Relaxed structures from a DFT study of S on C's site at the intrinsic stacking fault on (111) in C (Fd-3m)

They can include metastable forms, forms that only their symmetry keeps from distorting, and reference structures, such as a clean host or a free molecule. Many lattices were held, and may come from another functional. Learned potentials proposed many of the starting structures, and made any amorphous part.

A periodic cell with the fault and a point defect at one site (263 C and 1 S atoms), relaxed in r2SCAN:
264
Lattice="7.5537 -4.3611 0 0 8.7223 0 0 0 22.6721" pbc="T T T"
C 3.777 -2.181 1.514
C 6.296 -2.181 1.515
C 0.001 0 1.514
C 2.518 0 1.514
C 5.036 0 1.514
C 1.26 2.18 1.514
C 3.777 2.18 1.514
C 6.296 2.181 1.514
C 0.001 4.361 1.514
C 2.519 4.361 1.514
C 5.037 4.361 1.514
C 1.26 6.542 1.515
C 5.036 -2.907 2.027
C 1.26 -0.726 2.028
C 3.777 -0.726 2.026
C 6.295 -0.727 2.027
C 0.001 1.453 2.028
C 2.518 1.453 2.028
C 5.036 1.454 2.027
C 1.26 3.633 2.026
C 3.777 3.634 2.027
C 6.296 3.635 2.026
C 0.001 5.815 2.027
C 2.518 5.815 2.027
C 5.036 -2.907 3.567
C 1.259 -0.727 3.57
C 3.776 -0.726 3.566
C 6.295 -0.727 3.567
C 0.001 1.453 3.57
C 2.518 1.453 3.57
C 5.037 1.454 3.567
C 1.259 3.632 3.566
C 3.778 3.634 3.567
C 6.297 3.635 3.566
C 0.001 5.814 3.567
C 2.518 5.814 3.567
C 6.296 -3.634 4.082
C 2.518 -1.454 4.082
C 5.033 -1.452 4.077
C 1.26 0.727 4.087
C 3.777 0.727 4.082
C 6.295 0.727 4.081
C 0.001 2.907 4.081
C 2.518 2.907 4.082
C 5.04 2.909 4.078
C 1.259 5.084 4.078
C 3.777 5.088 4.081
C 0.001 7.269 4.082
C 6.294 -3.633 5.623
C 5.031 -1.451 5.614
C 7.552 -1.454 5.623
C 1.26 0.727 5.632
C 3.778 0.728 5.623
C 6.295 0.727 5.622
C 2.52 2.907 5.623
C 5.042 2.911 5.615
C 1.259 5.081 5.615
C 3.777 5.088 5.622
C 0.002 7.267 5.623
C 2.517 7.267 5.623
C 6.283 -2.174 6.125
C 2.52 -0.001 6.144
C 5.035 0.002 6.134
C 1.259 2.182 6.144
C 3.79 2.188 6.125
C 6.298 2.181 6.135
C -0.001 4.358 6.134
C 2.519 4.358 6.134
C 5.038 4.363 6.135
C 1.259 6.527 6.125
C 3.774 6.542 6.134
C 0 8.721 6.144
C 6.265 -2.163 7.652
C 2.525 -0.004 7.694
C 5.035 0.006 7.678
C 7.55 -0.004 7.678
C 1.259 2.188 7.694
C 3.808 2.198 7.652
C 6.301 2.179 7.678
C 2.522 4.357 7.678
C 5.038 4.367 7.678
C 7.548 4.357 7.694
C 1.259 6.506 7.652
C 3.772 6.54 7.678
C 5.025 -2.902 8.188
C 7.512 -2.883 8.18
C 3.78 -0.728 8.196
C 6.284 -0.719 8.188
C 2.56 1.478 8.18
C 5.048 1.46 8.188
C 1.259 3.637 8.196
C 3.788 3.641 8.188
C 6.293 3.633 8.197
C 0 5.802 8.188
C 2.519 5.802 8.188
C 1.259 7.946 8.181
C 7.358 -2.793 9.719
C 3.777 -0.727 9.738
C 6.273 -0.702 9.738
C 7.544 1.422 9.738
C 5.068 1.461 9.738
C 2.714 1.567 9.719
C 1.259 3.635 9.738
C 6.295 3.635 9.738
C 3.799 3.659 9.738
C 2.529 5.783 9.738
C 5.004 5.822 9.738
C 1.26 7.768 9.719
S 1.259 0.726 9.951
C 5.025 -1.447 10.26
C 7.511 -1.414 10.269
C 3.832 0.745 10.269
C 6.295 0.727 10.257
C 2.561 2.946 10.269
C 5.047 2.914 10.26
C 7.542 2.851 10.269
C 1.259 5.075 10.26
C 3.777 5.088 10.257
C 6.24 5.106 10.269
C 2.531 7.212 10.269
C 6.287 -3.631 11.832
C 5.034 -1.452 11.828
C 7.547 -1.448 11.832
C 3.784 0.73 11.831
C 6.295 0.727 11.828
C 2.525 2.912 11.832
C 5.038 2.908 11.828
C 1.259 5.086 11.828
C 3.777 5.088 11.828
C -0.001 7.261 11.832
C 2.519 7.261 11.832
C 1.259 0.727 11.91
C 3.778 -0.727 12.348
C 1.259 3.636 12.348
C 6.294 3.634 12.348
C 5.033 -2.905 12.354
C 7.551 -2.905 12.358
C 6.292 -0.725 12.354
C 2.521 1.455 12.358
C 5.039 1.456 12.354
C 3.78 3.636 12.354
C 0 5.812 12.354
C 2.518 5.812 12.354
C 1.259 7.992 12.359
C 5.034 -2.906 13.917
C 7.547 -2.903 13.924
C 3.776 -0.726 13.915
C 6.293 -0.725 13.917
C 2.525 1.458 13.924
C 5.038 1.455 13.917
C 1.259 3.633 13.915
C 3.779 3.636 13.917
C 6.296 3.635 13.915
C 0 5.813 13.917
C 2.518 5.813 13.917
C 1.259 7.988 13.925
C 6.293 -3.633 14.436
C 5.035 -1.453 14.434
C 7.552 -1.452 14.436
C 1.259 0.727 14.437
C 3.779 0.728 14.436
C 6.295 0.727 14.435
C 2.52 2.909 14.436
C 5.038 2.908 14.434
C 1.259 5.086 14.434
C 3.777 5.088 14.435
C 0 7.267 14.436
C 2.519 7.267 14.436
C 6.294 -3.635 15.974
C 2.52 -1.454 15.974
C 5.036 -1.453 15.973
C 1.259 0.727 15.975
C 3.779 0.726 15.975
C 6.295 0.727 15.974
C 0 2.909 15.974
C 2.519 2.909 15.974
C 5.037 2.908 15.974
C 1.26 5.088 15.974
C 3.777 5.088 15.974
C -0.001 7.268 15.975
C 3.778 -2.181 16.488
C 6.295 -2.18 16.487
C 0 0 16.487
C 2.519 0 16.487
C 5.037 0 16.488
C 1.26 2.181 16.487
C 3.778 2.181 16.487
C 6.295 2.18 16.488
C 0 4.362 16.488
C 2.519 4.362 16.488
C 5.036 4.361 16.488
C 1.259 6.541 16.487
C 3.778 -2.181 18.028
C 6.295 -2.18 18.027
C 0.001 0 18.027
C 2.519 0 18.027
C 5.037 0 18.028
C 1.26 2.181 18.027
C 3.778 2.181 18.027
C 6.295 2.181 18.028
C 0.001 4.362 18.028
C 2.519 4.362 18.028
C 5.036 4.361 18.028
C 1.26 6.542 18.027
C 5.037 -2.907 18.541
C 1.26 -0.727 18.54
C 3.778 -0.727 18.541
C 6.296 -0.727 18.541
C 0.001 1.454 18.54
C 2.519 1.454 18.54
C 5.037 1.454 18.541
C 1.26 3.635 18.541
C 3.778 3.634 18.541
C 6.295 3.634 18.541
C 0.001 5.815 18.541
C 2.519 5.815 18.541
C 5.037 -2.907 20.081
C 1.26 -0.727 20.08
C 3.778 -0.727 20.08
C 6.296 -0.727 20.081
C 0.001 1.454 20.08
C 2.519 1.454 20.08
C 5.037 1.454 20.081
C 1.26 3.634 20.08
C 3.778 3.634 20.08
C 6.296 3.634 20.081
C 0.001 5.815 20.081
C 2.519 5.815 20.081
C 6.296 -3.634 20.593
C 2.519 -1.454 20.593
C 5.037 -1.454 20.594
C 1.26 0.727 20.593
C 3.778 0.727 20.593
C 6.296 0.727 20.593
C 0.001 2.907 20.593
C 2.519 2.907 20.593
C 5.037 2.907 20.594
C 1.26 5.088 20.594
C 3.778 5.088 20.593
C 0.001 7.269 20.593
C 6.296 -3.634 22.133
C 2.519 -1.454 22.133
C 5.037 -1.454 22.133
C 1.26 0.727 22.133
C 3.778 0.727 22.133
C 6.296 0.727 22.133
C 0.001 2.907 22.133
C 2.519 2.907 22.133
C 5.037 2.907 22.133
C 1.26 5.088 22.133
C 3.778 5.088 22.133
C 0.001 7.269 22.133
C 3.778 -2.181 22.646
C 6.296 -2.181 22.646
C 0.001 0 22.646
C 2.519 0 22.646
C 5.037 0 22.646
C 1.26 2.18 22.646
C 3.778 2.18 22.646
C 6.296 2.18 22.646
C 0.001 4.361 22.646
C 2.519 4.361 22.646
C 5.037 4.361 22.646
C 1.26 6.542 22.646

A periodic cell with the fault and a point defect at one site (263 C and 1 S atoms), relaxed in r2SCAN:
264
Lattice="7.5537 -4.3611 0 0 8.7223 0 0 0 22.6721" pbc="T T T"
C 3.779 -2.18 1.509
C 6.297 -2.18 1.51
C 0.002 0.001 1.509
C 2.52 0.001 1.509
C 5.038 0.001 1.509
C 1.261 2.181 1.509
C 3.779 2.181 1.51
C 6.297 2.182 1.509
C 0.002 4.362 1.509
C 2.52 4.362 1.509
C 5.038 4.362 1.509
C 1.261 6.543 1.51
C 5.037 -2.907 2.022
C 1.26 -0.726 2.023
C 3.778 -0.726 2.022
C 6.296 -0.726 2.022
C 0.002 1.454 2.023
C 2.519 1.454 2.023
C 5.037 1.455 2.022
C 1.261 3.634 2.022
C 3.779 3.635 2.022
C 6.297 3.635 2.022
C 0.002 5.816 2.022
C 2.519 5.816 2.022
C 5.036 -2.907 3.562
C 1.259 -0.726 3.563
C 3.776 -0.726 3.56
C 6.295 -0.727 3.561
C 0.001 1.454 3.563
C 2.519 1.454 3.563
C 5.037 1.454 3.562
C 1.259 3.633 3.56
C 3.778 3.635 3.562
C 6.296 3.635 3.561
C 0 5.814 3.562
C 2.518 5.814 3.561
C 6.295 -3.635 4.075
C 2.518 -1.454 4.074
C 5.034 -1.453 4.073
C 1.259 0.727 4.077
C 3.777 0.727 4.075
C 6.295 0.727 4.075
C 0 2.907 4.074
C 2.518 2.907 4.075
C 5.038 2.908 4.074
C 1.259 5.085 4.073
C 3.777 5.088 4.075
C 0 7.269 4.075
C 5.03 -1.452 5.61
C 7.551 -1.454 5.613
C 1.259 0.727 5.619
C 3.777 0.728 5.614
C 6.293 0.726 5.615
C 2.519 2.907 5.614
C 5.037 2.908 5.612
C 7.552 2.905 5.615
C 1.258 5.082 5.61
C 3.775 5.087 5.615
C 6.292 5.088 5.615
C 2.516 7.267 5.613
C 6.285 -2.177 6.119
C 2.519 -0.001 6.13
C 5.033 0.001 6.128
C 7.552 -0.004 6.127
C 1.259 2.181 6.13
C 3.781 2.183 6.123
C 6.294 2.179 6.129
C 2.517 4.358 6.128
C 5.034 4.361 6.129
C 7.552 4.36 6.131
C 1.257 6.531 6.12
C 3.773 6.542 6.127
C 6.275 -2.173 7.651
C 2.522 -0.004 7.672
C 5.032 0.002 7.67
C 7.549 -0.005 7.668
C 1.258 2.186 7.672
C 3.78 2.182 7.658
C 6.292 2.176 7.67
C 2.518 4.356 7.67
C 5.031 4.361 7.67
C 7.547 4.357 7.672
C 1.255 6.52 7.651
C 3.77 6.54 7.668
C 7.531 -2.883 8.157
C 3.775 -0.728 8.188
C 6.284 -0.722 8.182
C 7.547 1.439 8.181
C 2.529 1.46 8.186
C 5.034 1.454 8.186
C 1.258 3.633 8.188
C 3.777 3.633 8.186
C 6.289 3.631 8.185
C 2.517 5.803 8.182
C 5.02 5.816 8.181
C 1.269 7.964 8.157
C 7.406 -2.792 9.66
C 3.775 -0.725 9.732
C 6.27 -0.707 9.733
C 7.538 1.41 9.726
C 2.61 1.507 9.692
C 5.044 1.455 9.734
C 1.26 3.631 9.732
C 3.782 3.64 9.734
C 6.293 3.633 9.722
C 2.523 5.783 9.733
C 4.99 5.823 9.726
C 1.285 7.809 9.66
C 7.528 -1.41 10.247
C 3.784 0.739 10.249
C 6.285 0.723 10.249
C 7.547 2.847 10.238
C 2.532 2.906 10.249
C 5.038 2.908 10.25
C 3.769 5.081 10.249
C 6.24 5.112 10.238
C 2.543 7.223 10.247
C 5.023 -1.449 10.252
C 1.257 5.074 10.252
S 0.99 0.572 10.4
C 6.306 -3.624 11.811
C 2.532 -1.461 11.828
C 5.04 -1.449 11.822
C 3.788 0.734 11.828
C 6.301 0.731 11.821
C 0.002 2.923 11.828
C 2.53 2.913 11.828
C 5.045 2.912 11.817
C 1.265 5.089 11.822
C 3.784 5.09 11.82
C 0.015 7.273 11.811
C 1.306 0.754 12.004
C 5.039 -2.9 12.347
C 3.787 -0.723 12.346
C 6.297 -0.718 12.348
C 5.048 1.458 12.344
C 1.268 3.64 12.346
C 3.787 3.642 12.344
C 6.307 3.641 12.331
C 0.008 5.813 12.347
C 2.527 5.812 12.348
C 7.551 -2.882 12.392
C 2.567 1.481 12.403
C 1.28 7.979 12.392
C 5.041 -2.901 13.912
C 7.552 -2.892 13.939
C 3.785 -0.722 13.914
C 6.3 -0.72 13.914
C 2.549 1.471 13.946
C 5.048 1.459 13.912
C 1.268 3.638 13.914
C 3.789 3.641 13.912
C 6.307 3.641 13.906
C 0.009 5.815 13.912
C 2.527 5.815 13.914
C 1.272 7.986 13.938
C 6.299 -3.629 14.436
C 2.531 -1.454 14.44
C 5.043 -1.449 14.432
C 1.271 0.733 14.448
C 3.794 0.733 14.443
C 6.304 0.732 14.431
C 0.006 2.918 14.441
C 2.532 2.918 14.443
C 5.048 2.914 14.427
C 1.268 5.091 14.432
C 3.786 5.092 14.431
C 0.007 7.269 14.436
C 6.3 -3.631 15.973
C 2.529 -1.452 15.976
C 5.044 -1.449 15.972
C 1.268 0.731 15.979
C 3.79 0.73 15.977
C 6.303 0.731 15.972
C 0.008 2.916 15.976
C 2.527 2.917 15.977
C 5.045 2.912 15.97
C 1.267 5.092 15.972
C 3.785 5.092 15.972
C 0.006 7.271 15.974
C 3.786 -2.177 16.488
C 6.302 -2.176 16.486
C 0.007 0.003 16.487
C 2.528 0.003 16.489
C 5.046 0.003 16.489
C 1.267 2.187 16.489
C 3.787 2.186 16.487
C 6.302 2.184 16.486
C 0.008 4.367 16.488
C 2.526 4.367 16.489
C 5.043 4.365 16.486
C 1.267 6.545 16.486
C 3.785 -2.178 18.026
C 6.302 -2.177 18.026
C 0.006 0.003 18.026
C 2.526 0.003 18.026
C 5.044 0.003 18.027
C 1.266 2.185 18.026
C 3.785 2.185 18.026
C 6.301 2.184 18.026
C 0.007 4.366 18.027
C 2.525 4.366 18.027
C 5.043 4.364 18.026
C 1.266 6.545 18.026
C 5.043 -2.904 18.539
C 1.266 -0.724 18.538
C 3.785 -0.724 18.539
C 6.302 -0.724 18.539
C 0.007 1.457 18.538
C 2.525 1.457 18.538
C 5.043 1.457 18.539
C 1.266 3.638 18.539
C 3.784 3.638 18.539
C 6.301 3.637 18.539
C 0.007 5.819 18.539
C 2.525 5.819 18.539
C 5.042 -2.905 20.078
C 1.265 -0.724 20.077
C 3.783 -0.724 20.078
C 6.301 -0.724 20.078
C 0.006 1.456 20.078
C 2.524 1.457 20.078
C 5.042 1.456 20.078
C 1.265 3.637 20.078
C 3.783 3.637 20.078
C 6.3 3.637 20.078
C 0.006 5.818 20.078
C 2.524 5.818 20.078
C 6.3 -3.632 20.59
C 2.523 -1.451 20.59
C 5.041 -1.451 20.591
C 1.264 0.729 20.59
C 3.782 0.729 20.59
C 6.3 0.729 20.591
C 0.005 2.91 20.591
C 2.523 2.91 20.59
C 5.041 2.91 20.591
C 1.264 5.091 20.591
C 3.782 5.091 20.591
C 0.005 7.271 20.59
C 6.298 -3.633 22.129
C 2.522 -1.452 22.129
C 5.04 -1.452 22.13
C 1.263 0.729 22.129
C 3.78 0.729 22.129
C 6.298 0.729 22.13
C 0.004 2.909 22.13
C 2.522 2.909 22.129
C 5.039 2.909 22.13
C 1.263 5.09 22.13
C 3.781 5.09 22.129
C 0.004 7.27 22.129
C 3.78 -2.179 22.642
C 6.298 -2.179 22.642
C 0.003 0.002 22.642
C 2.521 0.002 22.642
C 5.039 0.002 22.642
C 1.262 2.182 22.642
C 3.78 2.182 22.642
C 6.298 2.182 22.642
C 0.003 4.363 22.642
C 2.521 4.363 22.642
C 5.039 4.363 22.642
C 1.262 6.544 22.642

A periodic cell with the fault and a point defect at one site (263 C and 1 S atoms), relaxed in r2SCAN:
264
Lattice="7.5537 -4.3611 0 0 8.7223 0 0 0 22.6721" pbc="T T T"
C 3.778 -2.181 1.509
C 6.296 -2.181 1.509
C 0.002 -0.001 1.509
C 2.519 -0.001 1.509
C 5.037 -0.001 1.509
C 1.26 2.18 1.509
C 3.778 2.18 1.509
C 6.296 2.18 1.509
C 0.001 4.36 1.509
C 2.519 4.36 1.509
C 5.037 4.36 1.509
C 1.26 6.541 1.509
C 5.037 -2.908 2.022
C 1.261 -0.727 2.022
C 3.778 -0.727 2.021
C 6.296 -0.728 2.022
C 0.002 1.453 2.022
C 2.52 1.453 2.022
C 5.038 1.453 2.022
C 1.261 3.633 2.021
C 3.778 3.633 2.022
C 6.297 3.634 2.021
C 0.002 5.814 2.022
C 2.52 5.814 2.022
C 5.038 -2.908 3.561
C 1.262 -0.728 3.562
C 3.779 -0.728 3.56
C 6.297 -0.728 3.561
C 0.003 1.452 3.562
C 2.521 1.452 3.562
C 5.039 1.453 3.561
C 1.262 3.632 3.56
C 3.78 3.633 3.561
C 6.299 3.634 3.56
C 0.003 5.813 3.561
C 2.521 5.813 3.561
C 6.298 -3.636 4.074
C 2.521 -1.455 4.075
C 5.037 -1.454 4.074
C 1.262 0.725 4.077
C 3.78 0.725 4.075
C 6.298 0.725 4.075
C 0.003 2.906 4.074
C 2.521 2.905 4.074
C 5.042 2.907 4.072
C 1.262 5.084 4.072
C 3.78 5.086 4.075
C 0.004 7.267 4.074
C 6.298 -3.635 5.614
C 5.038 -1.455 5.612
C 1.262 0.725 5.619
C 3.783 0.725 5.615
C 6.3 0.725 5.615
C 0.003 2.905 5.614
C 2.524 2.905 5.613
C 5.045 2.908 5.61
C 1.264 5.08 5.61
C 3.782 5.085 5.615
C 0.005 7.265 5.613
C 2.523 7.264 5.615
C 3.781 -2.184 6.129
C 6.294 -2.18 6.123
C 0.003 -0.002 6.13
C 2.523 -0.003 6.13
C 5.041 -0.002 6.129
C 1.263 2.18 6.13
C 3.791 2.183 6.119
C 6.303 2.179 6.126
C 0.004 4.357 6.128
C 2.523 4.356 6.127
C 5.042 4.36 6.128
C 1.264 6.529 6.119
C 6.295 -2.18 7.658
C 2.528 -0.006 7.672
C 5.044 -0.002 7.671
C 1.263 2.184 7.672
C 3.801 2.187 7.651
C 6.305 2.177 7.668
C 0.004 4.355 7.67
C 2.526 4.355 7.668
C 5.044 4.362 7.67
C 7.553 4.356 7.672
C 1.266 6.518 7.651
C 3.783 6.536 7.671
C 5.041 -2.909 8.186
C 7.546 -2.902 8.186
C 3.786 -0.732 8.185
C 6.299 -0.73 8.186
C 2.544 1.476 8.156
C 5.055 1.454 8.181
C 1.264 3.632 8.188
C 3.791 3.637 8.183
C 6.3 3.632 8.188
C 0.005 5.801 8.182
C 2.528 5.799 8.181
C 1.253 7.962 8.156
C 7.466 -2.856 9.692
C 3.783 -0.73 9.723
C 6.294 -0.722 9.734
C 7.552 1.42 9.733
C 5.085 1.46 9.726
C 2.669 1.567 9.66
C 1.262 3.63 9.732
C 6.3 3.635 9.732
C 3.805 3.653 9.733
C 2.538 5.769 9.726
C 5.032 5.814 9.734
C 1.237 7.808 9.66
C 6.292 -3.623 10.249
C 7.543 -1.456 10.249
C 3.836 0.749 10.239
C 6.307 0.718 10.249
C 2.548 2.95 10.247
C 7.532 2.861 10.247
C 3.791 5.083 10.25
C 2.528 7.207 10.238
C 5.038 -1.454 10.25
C 5.052 2.911 10.252
C 1.265 5.073 10.252
S 1.532 0.57 10.401
C 6.287 -3.629 11.828
C 5.03 -1.45 11.818
C 7.546 -1.449 11.828
C 3.77 0.735 11.812
C 6.292 0.728 11.821
C 2.52 2.921 11.829
C 5.036 2.911 11.822
C 7.543 2.899 11.829
C 1.256 5.087 11.822
C 3.775 5.091 11.821
C 2.507 7.271 11.812
C 1.216 0.752 12.005
C 3.768 -0.722 12.332
C 6.289 -0.721 12.345
C 7.548 1.449 12.348
C 5.036 1.46 12.347
C 1.254 3.639 12.346
C 3.778 3.642 12.348
C 6.288 3.637 12.346
C 2.513 5.812 12.347
C 5.028 5.818 12.345
C 7.509 -2.881 12.403
C 2.525 1.478 12.392
C 1.242 7.978 12.392
C 5.028 -2.903 13.912
C 7.527 -2.891 13.946
C 3.769 -0.722 13.906
C 6.287 -0.721 13.912
C 2.524 1.468 13.939
C 5.035 1.459 13.912
C 7.549 1.453 13.914
C 1.254 3.637 13.915
C 3.776 3.64 13.914
C 6.291 3.638 13.915
C 2.513 5.814 13.912
C 1.25 7.984 13.939
C 5.028 -1.449 14.428
C 7.544 -1.444 14.444
C 1.251 0.732 14.448
C 3.777 0.73 14.436
C 6.29 0.73 14.431
C 2.516 2.916 14.441
C 5.033 2.911 14.432
C 7.545 2.905 14.44
C 1.255 5.089 14.432
C 3.772 5.092 14.431
C 6.282 5.092 14.444
C 2.515 7.268 14.436
C 2.516 -1.453 15.974
C 5.031 -1.45 15.97
C 7.549 -1.446 15.978
C 1.255 0.73 15.979
C 3.775 0.728 15.974
C 6.291 0.73 15.972
C 2.515 2.914 15.976
C 5.032 2.91 15.972
C 7.547 2.908 15.976
C 1.255 5.091 15.972
C 3.773 5.091 15.972
C 6.286 5.089 15.978
C 3.774 -2.178 16.486
C 6.289 -2.177 16.487
C 2.515 0.002 16.487
C 5.033 0.002 16.486
C 7.55 0.005 16.489
C 1.255 2.186 16.489
C 3.774 2.183 16.486
C 6.29 2.182 16.488
C 2.515 4.365 16.488
C 5.03 4.363 16.489
C 7.548 4.363 16.488
C 1.255 6.544 16.486
C 7.55 -4.36 18.026
C 3.775 -2.179 18.026
C 6.291 -2.178 18.026
C 2.516 0.001 18.026
C 5.033 0.002 18.026
C 7.551 0.003 18.027
C 1.256 2.183 18.026
C 3.774 2.182 18.025
C 6.291 2.182 18.026
C 2.515 4.364 18.026
C 5.032 4.362 18.027
C 1.257 6.543 18.025
C 5.033 -2.906 18.539
C 7.551 -2.905 18.538
C 1.257 -0.725 18.538
C 3.775 -0.725 18.539
C 6.292 -0.725 18.539
C 2.516 1.455 18.538
C 5.033 1.455 18.539
C 7.551 1.456 18.539
C 1.256 3.637 18.539
C 3.774 3.636 18.539
C 6.292 3.636 18.539
C 2.516 5.817 18.539
C 5.034 -2.906 20.078
C 7.552 -2.906 20.077
C 1.257 -0.726 20.077
C 3.775 -0.726 20.078
C 6.293 -0.726 20.078
C 2.517 1.455 20.077
C 5.034 1.455 20.078
C 7.552 1.455 20.078
C 1.258 3.636 20.078
C 3.775 3.635 20.078
C 6.293 3.635 20.078
C 2.516 5.816 20.078
C 6.294 -3.633 20.59
C 2.517 -1.453 20.59
C 5.035 -1.453 20.59
C 7.553 -1.453 20.59
C 1.258 0.728 20.589
C 3.776 0.728 20.59
C 6.294 0.728 20.59
C 2.517 2.908 20.59
C 5.035 2.908 20.59
C 7.552 2.908 20.59
C 1.258 5.089 20.59
C 3.776 5.089 20.59
C 6.295 -3.634 22.129
C 2.518 -1.453 22.129
C 5.036 -1.453 22.129
C 1.259 0.727 22.128
C 3.777 0.727 22.129
C 6.295 0.727 22.129
C 0 2.908 22.129
C 2.518 2.908 22.129
C 5.036 2.908 22.129
C 1.259 5.088 22.129
C 3.777 5.088 22.129
C 0 7.269 22.129
C 3.777 -2.18 22.642
C 6.295 -2.18 22.642
C 0.001 0 22.642
C 2.518 0 22.641
C 5.036 0 22.642
C 1.259 2.181 22.642
C 3.777 2.181 22.642
C 6.295 2.181 22.642
C 0 4.361 22.642
C 2.518 4.361 22.642
C 5.036 4.361 22.642
C 1.259 6.542 22.642
